Relaxed point defects in Mo2AlC (P63/mmc)

Each is one defect in a periodic cell, named by the atoms that it adds and removes. Nearby atoms may have rearranged, and its site needn't be the most stable one. Unless it was free, the lattice is the bulk crystal's, which may come from another functional.

One interstitial H atom (Al14C14HMo28), relaxed in r2SCAN with the lattice free:
57
Lattice="6.017 5.2109 0 1.5043 -7.8164 0 0 0 -13.5045" pbc="T T T"
Mo 1.503 -4.331 -12.326
Mo 4.504 -4.348 -12.326
Mo 3.019 -1.74 -12.326
Mo 6.019 -1.737 -12.299
Mo 1.503 0.869 -12.299
Mo 4.513 0.869 -12.304
Mo 6.018 3.476 -12.299
Al 1.503 -5.983 -10.166
Al 5.936 -3.522 -10.166
Al 1.588 -0.914 -10.166
Al 3.009 -3.473 -10.139
Al 4.517 -0.874 -10.138
Al 3.001 1.738 -10.138
Al 6.021 1.745 -10.138
H 0 0.001 -9.02
Mo 1.503 -4.342 -7.956
Mo 4.514 -4.343 -7.956
Mo 3.01 -1.735 -7.956
Mo 6.031 -1.746 -7.974
Mo 1.489 0.862 -7.974
Mo 4.513 0.869 -7.969
Mo 6.019 3.492 -7.974
C 3.004 -5.211 -6.755
C 1.506 -2.6 -6.755
C 4.517 -2.608 -6.755
C 3.009 -0.002 -6.762
C 6.02 0.002 -6.762
C 4.511 2.608 -6.762
C 0 0.001 -6.707
Mo 4.517 -0.868 -5.561
Mo 3.007 1.735 -5.561
Mo 6.016 1.741 -5.561
Mo 1.503 -6.072 -5.54
Mo 3.009 -3.473 -5.547
Mo 6.012 -3.478 -5.54
Mo 1.511 -0.87 -5.54
Al 4.514 -4.351 -3.379
Al 1.496 -4.338 -3.379
Al 3.017 -1.731 -3.379
Al 6.013 -1.737 -3.381
Al 1.506 0.873 -3.381
Al 4.513 0.869 -3.383
Al 6.02 3.471 -3.381
Mo 1.502 -6.083 -1.213
Mo 3.009 -3.473 -1.223
Mo 6.022 -3.473 -1.213
Mo 1.502 -0.864 -1.213
Mo 4.517 -0.867 -1.212
Mo 3.008 1.734 -1.212
Mo 6.015 1.741 -1.212
C 3.004 -5.216 -0.018
C 1.502 -2.597 -0.018
C 4.521 -2.606 -0.018
C 0 0.001 -0.001
C 3.009 0.002 -0.007
C 6.016 0 -0.007
C 4.514 2.606 -0.007

One interstitial N atom (Al18C18Mo36N), relaxed in r2SCAN with the lattice free:
73
Lattice="4.5345 7.8539 0 4.5345 -7.8539 0 0 0 -13.4274" pbc="T T T"
C 0.019 0.007 -13.421
C 3.007 0.007 -13.421
C 1.513 2.594 -13.421
Mo 4.536 -4.35 -12.253
Mo 3.039 -1.757 -12.253
Mo 6.048 -1.749 -12.26
Mo 4.551 0.861 -12.253
Mo 7.544 0.861 -12.253
Mo 3.025 3.504 -12.253
Mo 4.521 6.097 -12.253
Mo 1.513 0.869 -12.212
Mo 6.048 3.487 -12.226
Al 4.406 -6.037 -10.075
Al 3.054 -3.477 -10.075
Al 6.048 -3.501 -10.075
Al 1.513 -1.027 -10.075
Al 4.53 -0.873 -10.075
Al 7.565 -0.873 -10.075
N 1.513 0.869 -10.075
Al 6.048 1.708 -10.075
Al 3.155 1.817 -10.075
Al 4.507 4.377 -10.075
Mo 4.536 -4.35 -7.897
Mo 3.039 -1.757 -7.897
Mo 6.048 -1.749 -7.89
Mo 1.513 0.869 -7.937
Mo 4.551 0.861 -7.897
Mo 7.544 0.861 -7.897
Mo 3.024 3.504 -7.897
Mo 6.048 3.487 -7.923
Mo 4.521 6.097 -7.897
C 4.54 -2.619 -6.695
C 7.555 -2.619 -6.695
C 0.019 0.007 -6.729
C 3.007 0.007 -6.729
C 6.048 -0.008 -6.695
C 1.513 2.594 -6.729
C 4.54 2.617 -6.716
C 7.555 2.617 -6.716
C 6.048 5.228 -6.716
Mo 4.538 -6.113 -5.529
Mo 3.021 -3.496 -5.514
Mo 6.048 -3.503 -5.52
Mo 1.513 -0.874 -5.529
Mo 4.529 -0.872 -5.52
Mo 7.566 -0.872 -5.52
Mo 3.023 1.741 -5.529
Mo 6.048 1.746 -5.514
Mo 4.539 4.358 -5.514
Al 4.539 -4.376 -3.361
Al 3.018 -1.741 -3.361
Al 6.048 -1.749 -3.361
Al 1.513 0.869 -3.361
Al 4.526 0.872 -3.361
Al 7.569 0.872 -3.361
Al 3.022 3.478 -3.361
Al 6.048 3.487 -3.361
Al 4.543 6.112 -3.361
Mo 4.538 -6.113 -1.193
Mo 3.021 -3.496 -1.208
Mo 6.048 -3.503 -1.202
Mo 1.513 -0.874 -1.194
Mo 4.529 -0.872 -1.202
Mo 7.566 -0.872 -1.202
Mo 3.023 1.741 -1.194
Mo 6.048 1.746 -1.208
Mo 4.539 4.358 -1.208
C 4.54 -2.619 -0.027
C 7.555 -2.619 -0.027
C 6.048 -0.008 -0.027
C 4.54 2.617 -0.007
C 7.555 2.617 -0.007
C 6.048 5.228 -0.007

One interstitial F atom (Al18C18FMo36), relaxed in r2SCAN with the lattice free:
73
Lattice="4.5336 7.8524 0 4.5336 -7.8524 0 0 0 -13.4845" pbc="T T T"
C 4.547 2.621 -13.481
C 7.546 2.621 -13.481
C 6.046 5.218 -13.481
Mo 1.513 0.869 -12.398
Mo 4.545 -4.373 -12.312
Mo 3.022 -1.736 -12.312
Mo 6.046 -1.748 -12.26
Mo 4.524 0.865 -12.312
Mo 7.569 0.865 -12.312
Mo 3.015 3.479 -12.312
Mo 4.537 6.116 -12.312
Mo 6.046 3.487 -12.239
Al 4.245 -5.944 -10.109
Al 6.046 -3.577 -10.109
Al 3.127 -3.434 -10.109
Al 1.513 -1.21 -10.109
Al 4.463 -0.834 -10.109
Al 7.63 -0.834 -10.109
F 1.513 0.869 -10.109
Al 6.046 1.622 -10.109
Al 3.314 1.909 -10.109
Al 4.432 4.419 -10.109
Mo 6.046 -1.748 -7.959
Mo 6.046 3.487 -7.98
Mo 4.545 -4.373 -7.907
Mo 3.022 -1.736 -7.907
Mo 4.524 0.865 -7.907
Mo 7.569 0.865 -7.907
Mo 3.015 3.479 -7.907
Mo 4.537 6.116 -7.907
Mo 1.513 0.869 -7.821
C 4.541 -2.618 -6.735
C 7.552 -2.618 -6.735
C 0.005 -0.001 -6.692
C 3.02 -0.001 -6.692
C 6.046 -0.01 -6.735
C 1.513 2.61 -6.692
C 4.547 2.621 -6.738
C 7.546 2.621 -6.738
C 6.046 5.218 -6.738
Mo 4.526 -6.106 -5.507
Mo 3.017 -3.497 -5.542
Mo 6.046 -3.482 -5.538
Mo 1.513 -0.886 -5.507
Mo 4.545 -0.881 -5.538
Mo 7.548 -0.881 -5.538
Mo 3.033 1.747 -5.507
Mo 6.046 1.75 -5.542
Mo 4.542 4.355 -5.542
Al 4.531 -4.346 -3.367
Al 3.039 -1.762 -3.367
Al 6.046 -1.748 -3.367
Al 1.513 0.869 -3.367
Al 4.554 0.863 -3.367
Al 7.538 0.863 -3.367
Al 3.028 3.507 -3.367
Al 6.046 3.487 -3.367
Al 4.52 6.091 -3.367
Mo 4.526 -6.106 -1.228
Mo 3.017 -3.497 -1.192
Mo 6.046 -3.482 -1.196
Mo 1.513 -0.886 -1.228
Mo 4.545 -0.881 -1.196
Mo 7.548 -0.881 -1.196
Mo 3.033 1.747 -1.228
Mo 6.046 1.75 -1.192
Mo 4.542 4.355 -1.192
C 4.541 -2.618 0
C 7.552 -2.618 0
C 0.005 -0.001 -0.043
C 3.02 -0.001 -0.043
C 6.046 -0.01 0
C 1.513 2.61 -0.043

One interstitial O atom (Al18C18Mo36O), relaxed in r2SCAN with the lattice free:
73
Lattice="4.5297 7.8457 0 4.5297 -7.8457 0 0 0 -13.4595" pbc="T T T"
Mo 4.536 -4.361 -12.281
Mo 3.025 -1.744 -12.281
Mo 6.041 -1.747 -12.267
Mo 1.511 0.868 -12.322
Mo 4.53 0.864 -12.281
Mo 7.552 0.864 -12.281
Mo 3.017 3.485 -12.281
Mo 6.041 3.484 -12.253
Mo 4.528 6.102 -12.281
Al 4.391 -6.025 -10.099
Al 3.06 -3.468 -10.099
Al 6.041 -3.52 -10.099
Al 1.511 -1.036 -10.099
Al 4.506 -0.86 -10.099
Al 7.576 -0.86 -10.099
O 1.511 0.868 -10.099
Al 6.041 1.695 -10.099
Al 3.161 1.821 -10.099
Al 4.493 4.378 -10.099
Mo 4.536 -4.361 -7.916
Mo 3.025 -1.744 -7.916
Mo 6.041 -1.747 -7.931
Mo 1.511 0.868 -7.876
Mo 4.53 0.864 -7.916
Mo 7.552 0.864 -7.916
Mo 3.017 3.485 -7.916
Mo 6.041 3.484 -7.944
Mo 4.528 6.102 -7.916
C 4.535 -2.616 -6.725
C 7.547 -2.616 -6.725
C 0.008 0.001 -6.716
C 3.015 0.001 -6.716
C 6.041 -0.008 -6.725
C 1.511 2.604 -6.716
C 4.537 2.615 -6.732
C 7.545 2.615 -6.732
C 6.041 5.221 -6.732
Mo 4.527 -6.103 -5.525
Mo 3.018 -3.492 -5.533
Mo 6.041 -3.489 -5.537
Mo 1.511 -0.88 -5.525
Mo 4.533 -0.876 -5.537
Mo 7.55 -0.876 -5.537
Mo 3.025 1.742 -5.525
Mo 6.041 1.744 -5.533
Mo 4.535 4.353 -5.533
Al 4.532 -4.358 -3.369
Al 3.026 -1.748 -3.369
Al 6.041 -1.747 -3.369
Al 1.511 0.868 -3.369
Al 4.535 0.865 -3.369
Al 7.548 0.865 -3.369
Al 3.02 3.488 -3.369
Al 6.041 3.484 -3.369
Al 4.527 6.097 -3.369
Mo 4.527 -6.103 -1.214
Mo 3.018 -3.492 -1.205
Mo 6.041 -3.489 -1.201
Mo 1.511 -0.88 -1.214
Mo 4.533 -0.876 -1.201
Mo 7.55 -0.876 -1.201
Mo 3.025 1.742 -1.214
Mo 6.041 1.744 -1.205
Mo 4.535 4.353 -1.205
C 4.535 -2.616 -0.013
C 7.547 -2.616 -0.013
C 0.008 0.001 -0.022
C 3.015 0.001 -0.022
C 6.041 -0.008 -0.013
C 1.511 2.604 -0.022
C 4.537 2.615 -0.006
C 7.545 2.615 -0.006
C 6.041 5.221 -0.006

One interstitial B atom (Al18BC18Mo36), relaxed in r2SCAN with the lattice free:
73
Lattice="4.5427 7.8681 0 4.5427 -7.8681 0 0 0 -13.4413" pbc="T T T"
Mo 4.552 -4.346 -12.261
Mo 3.02 -1.722 -12.284
Mo 6.058 -1.737 -12.261
Mo 1.516 0.883 -12.284
Mo 4.533 0.888 -12.264
Mo 7.584 0.888 -12.264
Mo 3.022 3.522 -12.261
Mo 6.058 3.53 -12.264
Mo 4.554 6.146 -12.284
Al 4.558 -6.111 -10.108
Al 3.026 -3.459 -10.108
Al 6.058 -3.476 -10.108
Al 1.516 -0.854 -10.108
Al 4.527 -0.859 -10.108
Al 7.59 -0.859 -10.108
Al 3.017 1.757 -10.108
Al 6.058 1.769 -10.108
Al 4.548 4.409 -10.108
Mo 4.552 -4.346 -7.955
Mo 6.058 -1.737 -7.955
Mo 4.533 0.888 -7.952
Mo 7.584 0.888 -7.951
Mo 3.022 3.522 -7.955
Mo 6.058 3.53 -7.952
Mo 3.02 -1.722 -7.932
Mo 1.516 0.883 -7.932
Mo 4.554 6.146 -7.932
C 3.024 -5.228 -6.774
C 6.058 -5.217 -6.763
C 4.551 -2.606 -6.763
C 7.566 -2.606 -6.763
C 6.058 0.027 -6.774
C 4.55 2.64 -6.774
C 4.547 -7.849 -6.738
C 1.516 -2.599 -6.738
C 3.027 0.019 -6.738
Mo 4.529 -6.085 -5.589
Mo 3.034 -3.497 -5.589
Mo 4.564 -0.847 -5.589
Mo 7.553 -0.847 -5.589
Mo 3.046 1.783 -5.589
Mo 6.058 1.769 -5.577
Mo 4.54 4.371 -5.589
Mo 6.058 -3.476 -5.537
Mo 1.516 -0.854 -5.431
Al 4.48 -4.387 -3.387
Al 3.314 -1.892 -3.387
Al 6.058 -1.654 -3.387
B 1.516 -0.854 -3.387
Al 4.528 0.886 -3.387
Al 7.588 0.886 -3.387
Al 1.516 1.222 -3.387
Al 3.094 3.481 -3.387
Al 6.058 3.536 -3.387
Al 4.26 5.976 -3.387
Mo 1.516 -0.854 -1.343
Mo 4.529 -6.085 -1.186
Mo 3.034 -3.497 -1.186
Mo 6.058 -3.476 -1.237
Mo 4.564 -0.847 -1.186
Mo 7.553 -0.847 -1.186
Mo 3.046 1.783 -1.186
Mo 6.058 1.769 -1.197
Mo 4.54 4.371 -1.186
C 4.547 -7.849 -0.036
C 3.024 -5.228 0
C 6.058 -5.217 -0.012
C 1.516 -2.599 -0.036
C 4.551 -2.606 -0.012
C 7.566 -2.606 -0.012
C 3.027 0.019 -0.036
C 6.058 0.027 0
C 4.55 2.64 0

One interstitial P atom (Al18C18Mo36P), relaxed in r2SCAN with the lattice free:
73
Lattice="4.5681 7.9122 0 4.5681 -7.9122 0 0 0 -13.4358" pbc="T T T"
Mo 1.524 0.876 -12.378
Mo 4.577 -4.382 -12.319
Mo 3.065 -1.764 -12.319
Mo 6.092 -1.762 -12.283
Mo 4.581 0.861 -12.319
Mo 7.604 0.861 -12.319
Mo 3.04 3.53 -12.319
Mo 4.552 6.148 -12.319
Mo 6.092 3.513 -12.191
Al 4.114 -5.894 -10.085
Al 6.092 -3.589 -10.085
Al 3.22 -3.42 -10.085
Al 1.524 -1.409 -10.085
Al 4.51 -0.848 -10.085
Al 7.675 -0.848 -10.085
P 1.524 0.876 -10.085
Al 6.092 1.555 -10.085
Al 3.503 2.018 -10.085
Al 4.396 4.492 -10.085
Mo 6.092 3.513 -7.979
Mo 4.577 -4.382 -7.851
Mo 3.065 -1.764 -7.851
Mo 6.092 -1.762 -7.888
Mo 4.581 0.861 -7.851
Mo 7.604 0.861 -7.851
Mo 3.04 3.53 -7.851
Mo 4.552 6.148 -7.851
Mo 1.524 0.876 -7.793
C 4.571 -2.64 -6.696
C 0.008 0 -6.67
C 3.041 0 -6.67
C 6.092 -0.005 -6.696
C 1.524 2.627 -6.67
C 4.591 2.646 -6.718
C 7.594 2.646 -6.718
C 6.092 5.247 -6.718
C 3.046 5.272 -6.696
Mo 4.554 -6.148 -5.498
Mo 3.033 -3.528 -5.527
Mo 6.092 -3.518 -5.518
Mo 1.524 -0.9 -5.498
Mo 4.572 -0.884 -5.518
Mo 7.613 -0.884 -5.518
Mo 3.062 1.764 -5.498
Mo 6.092 1.771 -5.527
Mo 4.584 4.384 -5.527
Al 4.566 -4.38 -3.367
Al 3.061 -1.774 -3.367
Al 6.092 -1.762 -3.367
Al 1.524 0.876 -3.367
Al 4.588 0.87 -3.367
Al 7.597 0.87 -3.367
Al 3.051 3.532 -3.367
Al 6.092 3.513 -3.367
Al 4.555 6.138 -3.367
Mo 4.554 -6.148 -1.236
Mo 3.033 -3.528 -1.208
Mo 6.092 -3.518 -1.216
Mo 1.524 -0.9 -1.236
Mo 4.572 -0.884 -1.216
Mo 7.613 -0.884 -1.216
Mo 3.062 1.764 -1.236
Mo 6.092 1.771 -1.208
Mo 4.584 4.384 -1.208
C 0.008 0 -0.064
C 3.041 0 -0.064
C 1.524 2.627 -0.065
C 4.571 -2.64 -0.038
C 6.092 -0.005 -0.038
C 4.591 2.646 -0.016
C 7.594 2.646 -0.016
C 6.092 5.247 -0.016
C 3.046 5.272 -0.038

One interstitial Zn atom (Al18C18Mo36Zn), relaxed in r2SCAN with the lattice free:
73
Lattice="4.5567 7.8924 0 4.5567 -7.8924 0 0 0 -13.3971" pbc="T T T"
C 3.049 -5.264 -13.396
C 6.067 -5.264 -13.396
C 1.524 -2.623 -13.396
C 7.592 -2.623 -13.396
C 3.033 -0.009 -13.396
C 6.083 -0.009 -13.396
C 4.558 2.63 -13.281
Mo 4.558 -4.386 -12.223
Mo 3.039 -1.755 -12.223
Mo 6.078 -1.755 -12.223
Mo 4.558 0.849 -12.158
Mo 1.502 0.865 -12.235
Mo 7.615 0.865 -12.235
Mo 3.016 3.52 -12.158
Mo 6.101 3.52 -12.158
Mo 4.558 6.159 -12.235
Al 4.558 -6.156 -10.05
Al 3.079 -3.486 -10.05
Al 6.038 -3.486 -10.05
Al 1.507 -0.87 -10.05
Al 4.558 -0.924 -10.05
Al 7.61 -0.87 -10.05
Al 2.988 1.723 -10.05
Al 6.128 1.723 -10.05
Al 4.558 4.442 -10.05
Mo 4.558 -4.386 -7.877
Mo 3.039 -1.755 -7.877
Mo 6.078 -1.755 -7.877
Mo 4.558 0.849 -7.943
Mo 1.502 0.865 -7.865
Mo 7.615 0.865 -7.865
Mo 3.016 3.52 -7.943
Mo 6.1 3.52 -7.943
Mo 4.558 6.159 -7.865
C 4.558 2.63 -6.82
C 3.049 -5.264 -6.704
C 6.067 -5.264 -6.704
C 1.524 -2.623 -6.704
C 4.558 -2.632 -6.691
C 7.592 -2.623 -6.704
C 0.002 -0.001 -6.657
C 3.033 -0.009 -6.704
C 6.083 -0.009 -6.704
Mo 3.065 1.768 -5.605
Mo 6.051 1.768 -5.605
Mo 4.558 4.354 -5.605
Mo 4.558 -6.138 -5.459
Mo 3.036 -3.511 -5.51
Mo 6.081 -3.511 -5.51
Mo 1.522 -0.879 -5.459
Mo 4.558 -0.874 -5.51
Mo 7.595 -0.879 -5.459
Al 4.558 -4.332 -3.351
Al 3.086 -1.782 -3.352
Al 6.031 -1.782 -3.351
Zn 0.002 -0.001 -3.352
Al 4.558 0.95 -3.352
Al 1.97 1.135 -3.352
Al 7.147 1.135 -3.352
Al 3.103 3.47 -3.352
Al 6.013 3.47 -3.352
Al 4.558 5.619 -3.352
Mo 4.558 -6.138 -1.244
Mo 3.036 -3.511 -1.193
Mo 6.081 -3.511 -1.193
Mo 1.522 -0.879 -1.244
Mo 4.558 -0.874 -1.193
Mo 7.595 -0.879 -1.244
Mo 3.065 1.768 -1.098
Mo 6.051 1.768 -1.098
Mo 4.558 4.354 -1.098
C 4.558 -2.632 -0.012
C 0.002 -0.001 -0.046

One interstitial Cl atom (Al18C18ClMo36, net moment 1.2 μB), relaxed in r2SCAN with the lattice free:
73
Lattice="4.5558 7.8909 0 4.5558 -7.8909 0 0 0 -13.4859" pbc="T T T"
C 4.557 2.626 -13.464
C 3.046 5.244 -13.464
C 6.069 5.244 -13.464
C 1.518 2.617 -13.405
C 7.597 2.617 -13.405
C 4.557 7.881 -13.405
Mo 3.053 -1.758 -12.291
Mo 6.062 -1.758 -12.291
Mo 4.557 0.848 -12.291
Mo 3.05 3.501 -12.271
Mo 6.065 3.501 -12.271
Mo 4.557 6.112 -12.271
Mo 4.557 -4.373 -12.234
Mo 1.541 0.853 -12.234
Mo 7.574 0.853 -12.234
Al 4.557 -6.15 -10.113
Al 3.021 -3.493 -10.113
Al 6.094 -3.493 -10.113
Al 1.534 -0.918 -10.113
Al 4.557 -0.889 -10.113
Al 7.581 -0.918 -10.113
Al 3.071 1.744 -10.113
Al 6.044 1.744 -10.113
Al 4.557 4.372 -10.113
Mo 4.557 -4.373 -7.991
Mo 1.541 0.853 -7.991
Mo 7.574 0.853 -7.991
Mo 3.05 3.501 -7.954
Mo 6.065 3.501 -7.954
Mo 4.557 6.112 -7.954
Mo 3.053 -1.758 -7.934
Mo 6.062 -1.758 -7.934
Mo 4.557 0.848 -7.934
C 1.518 2.617 -6.821
C 4.557 2.626 -6.761
C 7.597 2.617 -6.821
C 3.046 5.244 -6.761
C 6.069 5.244 -6.761
C 4.557 7.881 -6.821
C 4.557 -2.614 -6.736
C 3.064 -0.026 -6.736
C 6.051 -0.026 -6.736
Mo 4.557 -6.15 -5.729
Mo 3.033 -3.531 -5.606
Mo 6.082 -3.531 -5.606
Mo 1.507 -0.888 -5.606
Mo 7.608 -0.888 -5.606
Mo 3.032 1.752 -5.606
Mo 6.083 1.752 -5.606
Mo 4.557 4.372 -5.539
Mo 4.557 -0.889 -5.446
Cl 4.557 -6.15 -3.37
Al 4.557 -3.819 -3.37
Al 2.813 -1.896 -3.37
Al 6.302 -1.896 -3.37
Al 2.02 0.576 -3.37
Al 7.095 0.576 -3.37
Al 4.557 1.126 -3.37
Al 2.943 3.44 -3.37
Al 6.172 3.44 -3.37
Al 4.557 6.236 -3.37
Mo 4.557 -0.889 -1.294
Mo 4.557 4.372 -1.2
Mo 3.033 -3.531 -1.133
Mo 6.082 -3.531 -1.133
Mo 1.507 -0.888 -1.133
Mo 7.608 -0.888 -1.133
Mo 3.032 1.752 -1.133
Mo 6.083 1.752 -1.133
Mo 4.557 -6.15 -1.01
C 4.557 -2.614 -0.003
C 3.064 -0.026 -0.003
C 6.051 -0.026 -0.003
